Relaxed structures from a DFT study of these cases:
- the reaction HfCl4 → HfCl3* + Cl* at a full inhibitor layer of butylphosphonic acid (bound by BuPO3H2 + OH* → PC4H10O3* + H2O; 3.3 per nm²), less one molecule per cell, on amorphous HfO2 with 6.7 OH per nm²
- HfCl4 adsorbed on a full inhibitor layer of butylphosphonic acid (bound by BuPO3H2 + OH* → PC4H10O3* + H2O; 3.3 per nm²), less one molecule per cell, on amorphous HfO2 with 6.7 OH per nm²
- the reaction O-H* + HfCl4 → O-HfCl3* + HCl at a full inhibitor layer of butylphosphonic acid (bound by BuPO3H2 + OH* → PC4H10O3* + H2O; 3.3 per nm²), less one molecule per cell, on amorphous HfO2 with 6.7 OH per nm²
- the reaction [C4H9O3P]H* + HfCl4 → [C4H9O3P]HfCl3* + HCl at a full inhibitor layer of butylphosphonic acid (bound by BuPO3H2 + OH* → PC4H10O3* + H2O; 3.3 per nm²), less one molecule per cell, on amorphous HfO2 with 6.7 OH per nm²
- the reaction HfCl4 → HfCl3* + Cl* at a full inhibitor layer of butylphosphonic acid (bound by BuPO3H2 + OH* → PC4H10O3* + H2O; 3.3 per nm²) on amorphous HfO2 with 6.7 OH per nm²
- the reaction [C4H10O3P]H* + HfCl4 → [C4H10O3P]HfCl3* + HCl at a full inhibitor layer of butylphosphonic acid (bound by BuPO3H2 + OH* → PC4H10O3* + H2O; 3.3 per nm²) on amorphous HfO2 with 6.7 OH per nm²
- HfCl4 adsorbed on a full inhibitor layer of butylphosphonic acid (bound by BuPO3H2 + OH* → PC4H10O3* + H2O; 3.3 per nm²) on amorphous HfO2 with 6.7 OH per nm²
- the reaction O-H* + HfCl4 → O-HfCl3* + HCl at a full inhibitor layer of butylphosphonic acid (bound by BuPO3H2 + OH* → PC4H10O3* + H2O; 3.3 per nm²) on amorphous HfO2 with 6.7 OH per nm²

They can include metastable forms and reference structures, such as a clean host or a free molecule. Learned potentials proposed many of the starting structures, and made any amorphous part.

A slab (C12Cl4H41Hf29O69P3), relaxed in r2SCAN+rVV10 with the first 49 atoms held:
158
Lattice="11.0452 0 0 -0.3012 10.8186 0 0 0 32.5" pbc="T T F"
H 3.936 6.808 6
O 4.147 7.473 6.655
H 0.503 1.544 7.021
H 2.618 3.776 7.005
O 1.034 0.885 7.479
O 1.971 3.436 7.627
H 6.892 8.544 7.691
O 1.544 9.102 7.869
O 9.528 8.735 8.066
Hf 3.057 7.979 8.209
H 4.377 10.627 8.22
O 2.018 6.307 8.3
O 4.565 9.685 8.312
O 6.901 8.257 8.61
Hf -0.088 9.996 8.559
O 10.165 4.413 8.75
Hf 2.333 1.742 8.914
O 4.261 1.958 8.916
Hf 1.026 4.792 8.981
H 6.879 6.044 8.958
O 9.872 0.572 9.287
O 6.962 5.309 9.578
O 7.571 2.533 9.751
Hf 8.725 8.243 9.782
O 1.72 0.124 9.932
Hf 5.617 9.168 10.042
O 1.548 3.061 10.13
Hf 8.717 4.309 10.109
O 3.958 7.954 10.117
Hf 5.618 2.347 10.356
O 9.403 6.454 10.389
O 10.53 9.066 10.431
O 5.564 0.263 10.567
Hf 8.797 1.012 10.78
O 7.66 9.826 10.836
O 0.983 5.385 10.872
O 5.046 4.194 10.951
O 6.887 7.56 10.973
O 9.74 2.813 11.216
Hf 6.206 5.764 11.69
O 1.466 8.172 11.661
Hf 0.733 10.249 11.7
Hf -0.152 6.857 11.828
Hf 0.517 3.438 11.92
O 7.726 4.499 11.956
O 4.279 2.079 12.061
O 6.846 1.814 12.203
Hf 3.387 7.977 12.179
O 5.192 9.052 12.168
O 9.926 0.162 12.276
O 0.973 1.448 12.306
O 4.203 6.096 12.365
O 2.811 10.145 12.569
Hf 5.173 0.311 12.676
O 10.359 5.028 12.651
Hf 7.393 8.697 12.741
Hf 4.022 4.01 12.761
O 9.403 8.081 12.768
O 2.137 3.772 13.179
O 6.757 6.868 13.402
O 6.689 10.45 13.515
Hf 7.44 3.086 13.651
O 0.425 9.872 13.684
O 0.394 6.874 13.932
Hf 10.806 1.05 13.964
O 5.621 4.099 13.972
O -0.004 3.109 14.189
O 3.102 8.038 14.234
O 8.859 1.744 14.263
O 8.224 4.832 14.5
O 4.397 0.241 14.566
Hf 10.226 5.072 14.693
Hf 10.165 8.549 14.729
Hf 2.246 10.07 14.686
O 7.954 8.744 14.828
O 1.641 1.101 14.998
H 4.78 7.029 15.027
O 6.516 1.796 15.076
O 3.266 5.116 15.052
Hf 7.931 0.13 15.167
Hf 1.857 3.303 15.247
Hf 7.451 6.608 15.308
Hf 1.932 6.81 15.386
O 9.66 10.523 15.42
O 3.775 2.736 15.701
O 5.351 6.597 15.679
O 9.488 6.816 15.65
O 0.903 5.083 15.79
O 0.967 8.624 15.783
Hf 4.95 4.492 16.063
Hf 4.988 1.186 16.292
O 9.63 3.938 16.517
O 6.895 5.086 16.67
O 3.229 10.135 16.687
O 6.316 10.682 16.741
H 7.551 4.394 16.84
H 10.087 0.869 16.899
O 0.797 2.74 17.02
O 5.718 2.869 17.33
O 2.615 7.032 17.336
O 7.239 7.717 17.306
H 0.691 10.817 17.305
O 9.627 1.572 17.404
P 10.387 2.984 17.416
H 6.44 10.217 17.594
H 6.404 7.491 17.764
O 4.099 5.047 17.87
H 7.943 7.626 17.962
H 9.646 9.471 17.962
P 2.859 10.505 18.136
H 5.569 2.959 18.281
C 1.089 10.655 18.309
O 4.035 0.968 18.353
P 3.52 6.362 18.361
H 0.872 8.511 18.399
O 4.761 7.305 18.667
H 8.67 4.944 18.75
H 1.178 0.721 18.911
H 4.464 8.206 18.934
C 0.515 9.387 18.948
H 9.802 7.205 18.988
C 10.04 9.367 18.983
C 10.272 3.559 19.105
H -0.003 4.332 19.2
H 8.124 3.381 19.336
O 3.4 9.582 19.251
C 8.902 4.143 19.459
H 9.66 10.226 19.544
H 1.742 5.534 19.63
C 9.543 8.072 19.61
Cl 6.451 9.958 19.637
H 10.556 2.743 19.778
H 8.465 8.095 19.786
C 2.64 6.107 19.884
H 0.896 9.309 19.971
H 2.306 7.089 20.235
H 7.37 6.226 20.425
Hf 4.696 0.233 20.505
H 3.84 4.435 20.54
H 10.004 7.91 20.587
Cl 5.874 2.284 20.682
C 8.856 4.706 20.876
C 3.469 5.381 20.946
H 9.707 5.384 21.013
H 6.704 4.765 21.142
Cl 2.593 1.175 21.171
C 7.556 5.445 21.167
H 4.347 5.986 21.195
H 8.992 3.894 21.597
H 1.8 4.481 21.954
H 7.576 5.92 22.149
C 2.665 5.104 22.211
Cl 4.613 9.836 22.487
H 2.269 6.047 22.604
H 3.885 3.454 22.896
C 3.505 4.406 23.271
H 4.361 5.022 23.556
H 2.923 4.204 24.171

A slab (C12Cl4H41Hf29O69P3), relaxed in r2SCAN+rVV10 with the first 49 atoms held:
158
Lattice="11.0452 0 0 -0.3012 10.8186 0 0 0 32.5" pbc="T T F"
H 3.936 6.808 6
O 4.147 7.473 6.655
H 0.503 1.544 7.021
H 2.618 3.776 7.005
O 1.034 0.885 7.479
O 1.971 3.436 7.627
H 6.892 8.544 7.691
O 1.544 9.102 7.869
O 9.528 8.735 8.066
Hf 3.057 7.979 8.209
H 4.377 10.627 8.22
O 2.018 6.307 8.3
O 4.565 9.685 8.312
O 6.901 8.257 8.61
Hf -0.088 9.996 8.559
O 10.165 4.413 8.75
Hf 2.333 1.742 8.914
O 4.261 1.958 8.916
Hf 1.026 4.792 8.981
H 6.879 6.044 8.958
O 9.872 0.572 9.287
O 6.962 5.309 9.578
O 7.571 2.533 9.751
Hf 8.725 8.243 9.782
O 1.72 0.124 9.932
Hf 5.617 9.168 10.042
O 1.548 3.061 10.13
Hf 8.717 4.309 10.109
O 3.958 7.954 10.117
Hf 5.618 2.347 10.356
O 9.403 6.454 10.389
O 10.53 9.066 10.431
O 5.564 0.263 10.567
Hf 8.797 1.012 10.78
O 7.66 9.826 10.836
O 0.983 5.385 10.872
O 5.046 4.194 10.951
O 6.887 7.56 10.973
O 9.74 2.813 11.216
Hf 6.206 5.764 11.69
O 1.466 8.172 11.661
Hf 0.733 10.249 11.7
Hf -0.152 6.857 11.828
Hf 0.517 3.438 11.92
O 7.726 4.499 11.956
O 4.279 2.079 12.061
O 6.846 1.814 12.203
Hf 3.387 7.977 12.179
O 5.192 9.052 12.168
O 9.922 0.162 12.279
O 0.972 1.446 12.306
O 4.203 6.097 12.366
O 10.358 5.028 12.648
O 2.809 10.145 12.57
Hf 5.171 0.31 12.677
Hf 7.394 8.697 12.739
Hf 4.022 4.011 12.76
O 9.402 8.082 12.769
O 2.138 3.774 13.176
O 6.756 6.869 13.403
O 6.688 10.449 13.512
Hf 7.439 3.086 13.651
O 0.421 9.873 13.685
O 0.394 6.876 13.931
Hf 10.805 1.05 13.966
O 5.622 4.1 13.97
O 0 3.109 14.184
O 3.101 8.037 14.235
O 8.859 1.745 14.269
O 8.223 4.836 14.497
O 4.396 0.232 14.569
Hf 10.226 5.073 14.689
Hf 10.163 8.551 14.73
Hf 2.241 10.069 14.69
O 7.954 8.745 14.829
O 1.639 1.101 15.002
O 3.265 5.116 15.049
H 4.782 7.035 15.032
O 6.511 1.792 15.069
Hf 7.928 0.129 15.164
Hf 1.859 3.305 15.245
Hf 7.452 6.607 15.308
Hf 1.932 6.811 15.388
O 9.657 10.527 15.431
O 9.488 6.816 15.649
O 3.776 2.734 15.695
O 5.352 6.598 15.682
O 0.903 5.085 15.786
O 0.966 8.624 15.782
Hf 4.95 4.492 16.061
Hf 4.985 1.183 16.289
O 9.638 3.919 16.487
O 6.893 5.085 16.668
O 3.221 10.125 16.694
O 6.319 10.688 16.741
H 7.548 4.395 16.842
H 10.083 0.89 16.903
O 0.813 2.754 17.028
O 5.719 2.868 17.321
O 2.607 7.027 17.343
O 7.244 7.718 17.31
H 0.984 0.037 17.371
P 10.402 3 17.416
O 9.656 1.583 17.45
H 6.434 10.205 17.588
H 6.433 7.48 17.803
O 4.09 5.036 17.865
H 7.964 7.746 17.951
P 2.867 10.488 18.149
H 5.59 2.954 18.275
H 0.605 8.564 18.304
O 4.052 0.952 18.353
P 3.515 6.351 18.362
C 1.103 10.655 18.359
H 9.486 9.925 18.481
H 8.833 5.172 18.624
O 4.76 7.285 18.669
H 4.474 8.188 18.945
H 1.247 0.72 18.981
C 0.481 9.401 18.995
C 10.264 3.641 19.081
H 8.098 3.655 19.113
H 0.041 4.354 19.194
C 8.925 4.34 19.331
O 3.421 9.575 19.265
C 10.055 9.594 19.359
H 1.769 5.473 19.637
H 9.645 8.617 19.649
Cl 6.457 9.854 19.598
H 10.44 2.833 19.796
C 2.642 6.085 19.888
H 1.033 9.16 19.909
H 2.268 7.057 20.227
H 10.559 0.737 20.266
H 7.568 6.612 20.278
Hf 4.76 0.236 20.481
C 9.858 10.571 20.51
Cl 6.016 2.253 20.611
H 3.93 4.485 20.56
H 6.633 5.152 20.602
C 8.775 4.867 20.752
H 8.804 10.694 20.753
C 7.519 5.714 20.903
C 3.493 5.404 20.963
H 9.661 5.457 21.018
Cl 2.7 1.232 21.189
H 4.325 6.061 21.234
H 8.744 4.024 21.45
H 10.383 10.222 21.402
H 1.868 4.386 21.929
H 7.374 6.044 21.933
C 2.682 5.065 22.208
Cl 4.683 9.854 22.472
H 2.214 5.977 22.597
H 4.006 3.504 22.907
C 3.544 4.419 23.282
H 4.342 5.095 23.599
H 2.955 4.16 24.163

A slab (C12Cl4H41Hf29O69P3), relaxed in r2SCAN+rVV10 with the first 49 atoms held:
158
Lattice="11.0452 0 0 -0.3012 10.8186 0 0 0 32.5" pbc="T T F"
H 3.936 6.808 6
O 4.147 7.473 6.655
H 0.503 1.544 7.021
H 2.618 3.776 7.005
O 1.034 0.885 7.479
O 1.971 3.436 7.627
H 6.892 8.544 7.691
O 1.544 9.102 7.869
O 9.528 8.735 8.066
Hf 3.057 7.979 8.209
H 4.377 10.627 8.22
O 2.018 6.307 8.3
O 4.565 9.685 8.312
O 6.901 8.257 8.61
Hf -0.088 9.996 8.559
O 10.165 4.413 8.75
Hf 2.333 1.742 8.914
O 4.261 1.958 8.916
Hf 1.026 4.792 8.981
H 6.879 6.044 8.958
O 9.872 0.572 9.287
O 6.962 5.309 9.578
O 7.571 2.533 9.751
Hf 8.725 8.243 9.782
O 1.72 0.124 9.932
Hf 5.617 9.168 10.042
O 1.548 3.061 10.13
Hf 8.717 4.309 10.109
O 3.958 7.954 10.117
Hf 5.618 2.347 10.356
O 9.403 6.454 10.389
O 10.53 9.066 10.431
O 5.564 0.263 10.567
Hf 8.797 1.012 10.78
O 7.66 9.826 10.836
O 0.983 5.385 10.872
O 5.046 4.194 10.951
O 6.887 7.56 10.973
O 9.74 2.813 11.216
Hf 6.206 5.764 11.69
O 1.466 8.172 11.661
Hf 0.733 10.249 11.7
Hf -0.152 6.857 11.828
Hf 0.517 3.438 11.92
O 7.726 4.499 11.956
O 4.279 2.079 12.061
O 6.846 1.814 12.203
Hf 3.387 7.977 12.179
O 5.192 9.052 12.168
O 9.926 0.162 12.277
O 0.973 1.448 12.307
O 4.203 6.096 12.366
O 2.811 10.145 12.568
Hf 5.174 0.31 12.675
O 10.36 5.029 12.654
Hf 7.394 8.696 12.741
Hf 4.023 4.009 12.761
O 9.404 8.082 12.768
O 2.138 3.773 13.178
O 6.759 6.866 13.404
O 6.69 10.449 13.513
Hf 7.44 3.086 13.651
O 0.424 9.872 13.685
O 0.395 6.876 13.935
Hf 10.806 1.049 13.966
O 5.622 4.1 13.973
O -0.003 3.11 14.192
O 3.102 8.037 14.234
O 8.859 1.744 14.265
O 8.225 4.829 14.505
O 4.399 0.238 14.566
Hf 10.228 5.071 14.696
Hf 10.166 8.549 14.729
Hf 2.246 10.071 14.685
O 7.955 8.744 14.827
O 1.646 1.101 14.993
H 4.782 7.027 15.026
O 6.514 1.794 15.073
O 3.266 5.115 15.052
Hf 7.93 0.13 15.166
Hf 1.86 3.304 15.245
Hf 7.452 6.607 15.309
Hf 1.934 6.812 15.386
O 9.66 10.525 15.423
O 9.488 6.815 15.65
O 3.777 2.736 15.699
O 5.352 6.596 15.68
O 0.905 5.084 15.792
O 0.968 8.625 15.784
Hf 4.951 4.492 16.065
Hf 4.987 1.184 16.291
O 9.634 3.941 16.532
O 6.896 5.086 16.675
O 3.232 10.137 16.686
O 6.316 10.683 16.74
H 7.553 4.394 16.843
H 10.085 0.872 16.905
O 0.802 2.733 17.009
O 5.718 2.868 17.329
O 2.626 7.042 17.333
O 7.238 7.72 17.303
H 0.689 10.802 17.303
O 9.633 1.575 17.418
P 10.397 2.984 17.421
H 6.443 10.226 17.598
H 6.405 7.489 17.762
O 4.096 5.048 17.872
H 7.944 7.627 17.957
H 9.652 9.458 17.957
P 2.859 10.503 18.136
H 5.588 2.959 18.282
C 1.088 10.647 18.309
O 4.029 0.969 18.356
P 3.524 6.367 18.36
H 0.876 8.503 18.416
O 4.77 7.303 18.67
H 8.652 4.872 18.816
H 1.176 0.716 18.905
H 4.474 8.207 18.934
H 9.8 7.2 19.004
C 0.514 9.382 18.956
C 10.039 9.362 18.981
C 10.328 3.559 19.11
H 0.034 4.356 19.162
O 3.403 9.58 19.249
H 8.21 3.312 19.493
C 8.963 4.105 19.535
H 9.655 10.226 19.533
H 1.712 5.601 19.626
C 9.537 8.072 19.616
Cl 6.459 9.989 19.634
H 10.672 2.756 19.771
H 8.458 8.095 19.785
C 2.637 6.128 19.883
H 0.89 9.314 19.981
H 2.348 7.122 20.245
Hf 4.691 0.236 20.504
H 3.734 4.386 20.531
H 7.419 6.153 20.54
H 9.99 7.92 20.599
Cl 5.832 2.309 20.687
C 9.002 4.719 20.931
C 3.433 5.356 20.937
H 9.833 5.433 20.975
Cl 2.574 1.143 21.178
H 4.355 5.901 21.17
C 7.702 5.421 21.302
H 6.88 4.711 21.391
H 9.23 3.941 21.667
H 1.717 4.584 21.972
C 2.63 5.142 22.214
H 7.791 5.953 22.251
Cl 4.62 9.817 22.472
H 2.309 6.113 22.609
H 3.731 3.407 22.893
C 3.429 4.387 23.267
H 4.333 4.937 23.536
H 2.845 4.234 24.175

A slab (C12H41Hf28O69P3), relaxed in r2SCAN+rVV10 with the first 49 atoms held:
153
Lattice="11.0452 0 0 -0.3012 10.8186 0 0 0 32.5" pbc="T T F"
H 3.936 6.808 6
O 4.147 7.473 6.655
H 0.503 1.544 7.021
H 2.618 3.776 7.005
O 1.034 0.885 7.479
O 1.971 3.436 7.627
H 6.892 8.544 7.691
O 1.544 9.102 7.869
O 9.528 8.735 8.066
Hf 3.057 7.979 8.209
H 4.377 10.627 8.22
O 2.018 6.307 8.3
O 4.565 9.685 8.312
O 6.901 8.257 8.61
Hf -0.088 9.996 8.559
O 10.165 4.413 8.75
Hf 2.333 1.742 8.914
O 4.261 1.958 8.916
Hf 1.026 4.792 8.981
H 6.879 6.044 8.958
O 9.872 0.572 9.287
O 6.962 5.309 9.578
O 7.571 2.533 9.751
Hf 8.725 8.243 9.782
O 1.72 0.124 9.932
Hf 5.617 9.168 10.042
O 1.548 3.061 10.13
Hf 8.717 4.309 10.109
O 3.958 7.954 10.117
Hf 5.618 2.347 10.356
O 9.403 6.454 10.389
O 10.53 9.066 10.431
O 5.564 0.263 10.567
Hf 8.797 1.012 10.78
O 7.66 9.826 10.836
O 0.983 5.385 10.872
O 5.046 4.194 10.951
O 6.887 7.56 10.973
O 9.74 2.813 11.216
Hf 6.206 5.764 11.69
O 1.466 8.172 11.661
Hf 0.733 10.249 11.7
Hf -0.152 6.857 11.828
Hf 0.517 3.438 11.92
O 7.726 4.499 11.956
O 4.279 2.079 12.061
O 6.846 1.814 12.203
Hf 3.387 7.977 12.179
O 5.192 9.052 12.168
O 9.942 0.157 12.265
O 0.981 1.45 12.306
O 4.208 6.097 12.37
O 2.817 10.147 12.573
Hf 5.156 0.304 12.671
O 10.358 5.027 12.655
Hf 7.394 8.699 12.736
Hf 4.021 4.01 12.761
O 9.4 8.088 12.768
O 2.137 3.761 13.172
O 6.764 6.865 13.397
O 6.692 10.456 13.5
Hf 7.449 3.087 13.647
O 0.439 9.875 13.689
O 0.379 6.88 13.934
Hf 10.821 1.051 13.957
O 5.626 4.076 13.965
O 8.876 1.746 14.23
O 0.001 3.112 14.202
O 3.1 8.039 14.233
O 8.217 4.837 14.509
O 4.409 0.256 14.566
Hf 10.224 5.078 14.696
Hf 10.171 8.546 14.729
Hf 2.253 10.083 14.714
O 7.939 8.741 14.837
O 1.637 1.11 15.014
O 3.267 5.086 15.026
H 4.762 6.985 14.964
Hf 7.936 0.146 15.141
O 6.576 1.806 15.141
Hf 1.871 3.315 15.246
Hf 7.436 6.622 15.303
Hf 1.94 6.814 15.394
O 9.664 10.52 15.408
O 5.334 6.573 15.629
O 3.779 2.721 15.723
O 9.473 6.82 15.662
O 0.903 5.088 15.781
O 0.963 8.622 15.79
Hf 4.958 4.479 16.053
Hf 4.997 1.17 16.319
O 9.628 3.913 16.527
O 6.903 5.118 16.69
O 3.237 10.161 16.692
O 6.328 10.59 16.724
H 10.134 0.824 16.758
H 7.559 4.418 16.821
O 0.827 2.792 17.063
H 6.335 9.688 17.08
O 9.707 1.5 17.339
O 5.755 2.871 17.344
O 2.643 7.004 17.299
O 7.018 7.801 17.322
P 10.393 2.945 17.402
O 4.116 5.027 17.84
H 6.168 7.496 17.766
H 1.332 0.83 17.929
H 7.713 7.7 17.982
H 0.819 9.898 18.022
H 5.374 2.958 18.226
P 3.039 10.512 18.198
O 4.183 0.968 18.32
P 3.608 6.395 18.326
C 1.304 10.757 18.501
O 4.759 7.357 18.627
H 8.242 4.367 18.866
H 4.128 8.598 18.893
H 8.121 2.645 19.142
C 10.147 3.396 19.116
O 3.518 9.418 19.167
H 10.683 4.336 19.286
C 8.662 3.545 19.453
H 1.804 5.471 19.507
H 10.62 2.631 19.739
C 2.656 6.088 19.812
C 1.19 0.069 19.966
H 0.104 0.22 19.992
H 1.793 2.133 20.14
H 2.259 7.051 20.149
H 3.878 4.468 20.531
H 1.083 9.945 20.487
H 6.509 4.819 20.602
C 1.874 1.206 20.72
H 2.946 0.999 20.798
H 6.351 3.094 20.927
C 8.397 3.809 20.929
C 3.452 5.4 20.917
C 6.91 3.995 21.198
H 8.949 4.701 21.245
H 4.299 6.033 21.203
H 8.787 2.978 21.526
H 1.767 4.452 21.851
H 0.221 1.665 22.049
C 1.279 1.391 22.109
C 2.606 5.093 22.146
H 6.706 4.209 22.248
H 2.163 6.022 22.524
H 1.344 0.465 22.685
H 1.793 2.17 22.672
H 3.866 3.492 22.885
C 3.414 4.42 23.246
H 4.225 5.068 23.585
H 2.796 4.177 24.112

A slab (C12H41Hf28O69P3), relaxed in r2SCAN+rVV10 with the first 49 atoms held:
153
Lattice="11.0452 0 0 -0.3012 10.8186 0 0 0 32.5" pbc="T T F"
H 3.936 6.808 6
O 4.147 7.473 6.655
H 0.503 1.544 7.021
H 2.618 3.776 7.005
O 1.034 0.885 7.479
O 1.971 3.436 7.627
H 6.892 8.544 7.691
O 1.544 9.102 7.869
O 9.528 8.735 8.066
Hf 3.057 7.979 8.209
H 4.377 10.627 8.22
O 2.018 6.307 8.3
O 4.565 9.685 8.312
O 6.901 8.257 8.61
Hf -0.088 9.996 8.559
O 10.165 4.413 8.75
Hf 2.333 1.742 8.914
O 4.261 1.958 8.916
Hf 1.026 4.792 8.981
H 6.879 6.044 8.958
O 9.872 0.572 9.287
O 6.962 5.309 9.578
O 7.571 2.533 9.751
Hf 8.725 8.243 9.782
O 1.72 0.124 9.932
Hf 5.617 9.168 10.042
O 1.548 3.061 10.13
Hf 8.717 4.309 10.109
O 3.958 7.954 10.117
Hf 5.618 2.347 10.356
O 9.403 6.454 10.389
O 10.53 9.066 10.431
O 5.564 0.263 10.567
Hf 8.797 1.012 10.78
O 7.66 9.826 10.836
O 0.983 5.385 10.872
O 5.046 4.194 10.951
O 6.887 7.56 10.973
O 9.74 2.813 11.216
Hf 6.206 5.764 11.69
O 1.466 8.172 11.661
Hf 0.733 10.249 11.7
Hf -0.152 6.857 11.828
Hf 0.517 3.438 11.92
O 7.726 4.499 11.956
O 4.279 2.079 12.061
O 6.846 1.814 12.203
Hf 3.387 7.977 12.179
O 5.192 9.052 12.168
O 9.935 0.157 12.27
O 0.976 1.449 12.303
O 4.208 6.099 12.366
O 2.816 10.148 12.572
Hf 5.153 0.303 12.672
O 10.358 5.027 12.657
Hf 7.396 8.7 12.737
Hf 4.023 4.012 12.762
O 9.401 8.088 12.772
O 2.137 3.761 13.162
O 6.774 6.864 13.398
O 6.69 10.456 13.504
Hf 7.452 3.09 13.644
O 0.433 9.874 13.689
O 0.38 6.875 13.934
Hf 10.817 1.05 13.958
O 5.638 4.091 13.953
O 8.873 1.748 14.24
O -0.001 3.111 14.199
O 3.109 8.038 14.229
O 8.229 4.829 14.521
O 4.413 0.238 14.572
Hf 10.233 5.079 14.699
Hf 10.171 8.549 14.732
Hf 2.251 10.075 14.714
O 7.942 8.745 14.84
O 1.649 1.103 14.992
O 3.278 5.091 15.004
H 4.774 6.991 14.961
Hf 7.927 0.15 15.146
O 6.567 1.812 15.141
Hf 1.879 3.306 15.228
Hf 7.444 6.623 15.307
Hf 1.95 6.805 15.379
O 9.66 10.529 15.418
O 5.342 6.576 15.626
O 3.797 2.727 15.676
O 9.48 6.822 15.666
O 0.919 5.079 15.778
O 0.967 8.617 15.778
Hf 4.966 4.482 16.04
Hf 4.982 1.174 16.314
O 9.662 3.952 16.578
O 6.903 5.118 16.691
O 3.214 10.145 16.707
O 6.314 10.6 16.732
H 10.092 0.86 16.792
H 7.562 4.425 16.846
O 0.847 2.737 17.01
H 6.318 9.695 17.082
O 2.65 7.011 17.281
O 7.028 7.812 17.318
O 9.683 1.547 17.368
O 5.735 2.874 17.35
P 10.438 2.959 17.412
H 1.114 0.315 17.759
O 4.111 5.035 17.817
H 6.191 7.495 17.774
H 9.862 9.586 17.849
H 7.735 7.746 17.971
H 5.323 2.953 18.218
H 1.037 8.554 18.173
P 3.021 10.525 18.207
O 4.058 1.046 18.282
P 3.602 6.396 18.319
H 8.949 5.657 18.501
O 4.748 7.356 18.626
C 1.283 10.643 18.617
C 10.179 9.256 18.847
H 9.855 8.211 18.945
H 4.159 8.627 18.885
C 0.66 9.268 18.905
H 8.216 3.32 19.131
C 10.392 3.409 19.142
O 3.639 9.498 19.172
H 0.078 4.216 19.26
H 6.643 5.373 19.405
H 1.491 0.511 19.464
C 8.805 5.356 19.545
H 1.574 6.196 19.526
H 2.598 3.92 19.645
H 10.786 2.551 19.693
C 9.017 3.85 19.662
H 10.075 0.337 19.814
C 2.625 6.068 19.805
H 8.411 10.054 19.836
H 0.996 8.93 19.891
C 9.5 10.105 19.913
C 7.431 5.78 20.042
H 9.588 5.862 20.125
H 7.309 6.867 20.056
C 2.845 4.676 20.399
H 2.856 6.849 20.535
H 3.906 4.531 20.63
H 8.923 3.562 20.714
H 9.784 9.771 20.915
H 7.262 5.429 21.064
H 1.783 2.3 21.396
H 0.964 4.67 21.442
C 2.014 4.438 21.654
C 2.13 3.005 22.156
H 3.168 2.751 22.382
H 2.326 5.137 22.437
H 1.54 2.843 23.059
